Relaxed structures: Mo2Zn9Al3

One point defect at a time was put into Mo2Zn9Al3: Al-on-Zn antisite (next to 2 Al, 2 Mo and 6 Zn); Zn-on-Mo antisite. The perfect cell has 42 atoms. Its lattice was held, and the atoms relaxed.

A neutral Al-on-Zn antisite (next to 2 Al, 2 Mo and 6 Zn) in Mo2Zn9Al3 (P-3m1), 42-atom cell, relaxed in r2SCAN:
42
Lattice="0 0 8.7005 8.1409 4.7001 0 -8.1409 4.7001 0" pbc="T T T"
Zn -4.059 2.343 0.001
Zn -1.36 2.36 0.001
Zn 1.353 2.356 0.003
Zn -5.402 4.692 0.023
Zn 0.005 4.711 0.003
Zn 5.417 4.698 0.001
Zn -4.078 7.04 0.003
Zn 1.377 7.032 0.023
Zn -1.364 7.05 0.003
Zn -1.305 0.754 2.11
Zn 1.305 0.754 2.111
Zn -2.707 3.188 2.114
Zn 2.715 3.187 2.119
Zn 1.41 5.45 2.116
Zn -4.015 5.454 2.116
Zn -1.403 5.456 2.119
Zn 4.026 5.45 2.114
Zn -0.001 7.893 2.111
Mo -5.416 3.127 2.247
Mo 0.001 3.133 2.252
Mo -2.713 7.833 2.252
Al -4.066 2.347 4.341
Al -1.358 2.36 4.348
Al 1.352 2.353 4.35
Al -5.418 4.695 4.327
Al 0.01 4.709 4.35
Al 5.418 4.696 4.348
Al -4.073 7.037 4.35
Al 1.366 7.045 4.327
Al -1.362 7.053 4.35
Mo -2.723 1.572 6.442
Mo -5.458 6.231 6.45
Mo 0.016 6.311 6.45
Zn -0.033 1.541 6.585
Al -6.84 3.949 6.603
Zn -3.994 3.942 6.582
Zn 1.398 3.946 6.588
Zn 4.009 3.926 6.586
Zn -1.396 3.965 6.586
Zn 6.79 3.958 6.585
Zn -2.718 6.217 6.588
Zn 2.73 6.188 6.582

A neutral Al-on-Zn antisite (next to 2 Al, 2 Mo and 6 Zn) in Mo2Zn9Al3 (P-3m1), 42-atom cell, relaxed in PBEsol:
42
Lattice="0 0 8.6559 8.1083 4.6813 0 -8.1083 4.6813 0" pbc="T T T"
Zn -4.045 2.335 -0.001
Zn 1.348 2.344 0.003
Zn -1.356 2.35 0.002
Zn -5.373 4.676 0.024
Zn 0.004 4.69 0.002
Zn 5.395 4.68 0.002
Zn -4.06 7.014 0.002
Zn -1.356 7.024 0.003
Zn 1.373 6.997 0.024
Zn -1.298 0.749 2.095
Zn 1.298 0.749 2.094
Zn -2.697 3.178 2.098
Zn 2.703 3.176 2.103
Zn -3.995 5.433 2.103
Zn -1.399 5.434 2.103
Zn 1.406 5.424 2.103
Zn 4.007 5.428 2.098
Zn 0 7.864 2.094
Mo -5.396 3.115 2.231
Mo 0 3.12 2.236
Mo 5.406 3.121 2.236
Al -4.051 2.339 4.321
Al -1.354 2.35 4.325
Al 1.345 2.341 4.326
Al -5.393 4.679 4.304
Al 0.007 4.688 4.328
Al 5.396 4.679 4.325
Al -4.057 7.012 4.328
Al -1.354 7.027 4.326
Al 1.36 7.013 4.304
Mo -2.712 1.566 6.414
Mo -5.434 6.207 6.421
Mo 0.016 6.283 6.421
Zn -0.034 1.537 6.556
Al -6.82 3.938 6.58
Zn -3.975 3.929 6.552
Zn -1.392 3.949 6.557
Zn 1.395 3.93 6.558
Zn 3.992 3.912 6.557
Zn 6.76 3.942 6.556
Zn -2.706 6.189 6.558
Zn 2.718 6.159 6.552

A neutral Zn-on-Mo antisite in Mo2Zn9Al3 (P-3m1), 42-atom cell, relaxed in r2SCAN:
{"group": "P31m", "cell": {"a": 9.4, "c": 8.7}, "sites": [["Al", "3c", 0, 0.8371, 0.5016], ["Al", "6d", 0.1686, 0.6761, 0.5009], ["Mo", "2b", "1/3", "2/3", 0.7371], ["Mo", "3c", 0, 0.663, 0.2576], ["Zn", "1a", 0, 0, 0.7736], ["Zn", "3c", 0, 0.1753, 0.2477], ["Zn", "3c", 0, 0.4869, 0.7534], ["Zn", "3c", 0, 0.8311, 0.0078], ["Zn", "6d", 0.1608, 0.4954, 0.2415], ["Zn", "6d", 0.1635, 0.3316, 0.7531], ["Zn", "6d", 0.1685, 0.6719, 0.9958]]}

A neutral Zn-on-Mo antisite in Mo2Zn9Al3 (P-3m1), 42-atom cell, relaxed in PBEsol:
{"group": "P31m", "cell": {"a": 9.363, "c": 8.656}, "sites": [["Al", "3c", 0, 0.8371, 0.4989], ["Al", "6d", 0.1686, 0.6755, 0.4992], ["Mo", "2b", "1/3", "2/3", 0.2619], ["Mo", "3c", 0, 0.6635, 0.7429], ["Zn", "1a", 0, 0, 0.2263], ["Zn", "3c", 0, 0.1754, 0.7537], ["Zn", "3c", 0, 0.4872, 0.2458], ["Zn", "3c", 0, 0.8309, 0.9926], ["Zn", "6d", 0.1607, 0.4952, 0.7588], ["Zn", "6d", 0.1632, 0.3319, 0.2461], ["Zn", "6d", 0.1683, 0.6711, 0.0038]]}
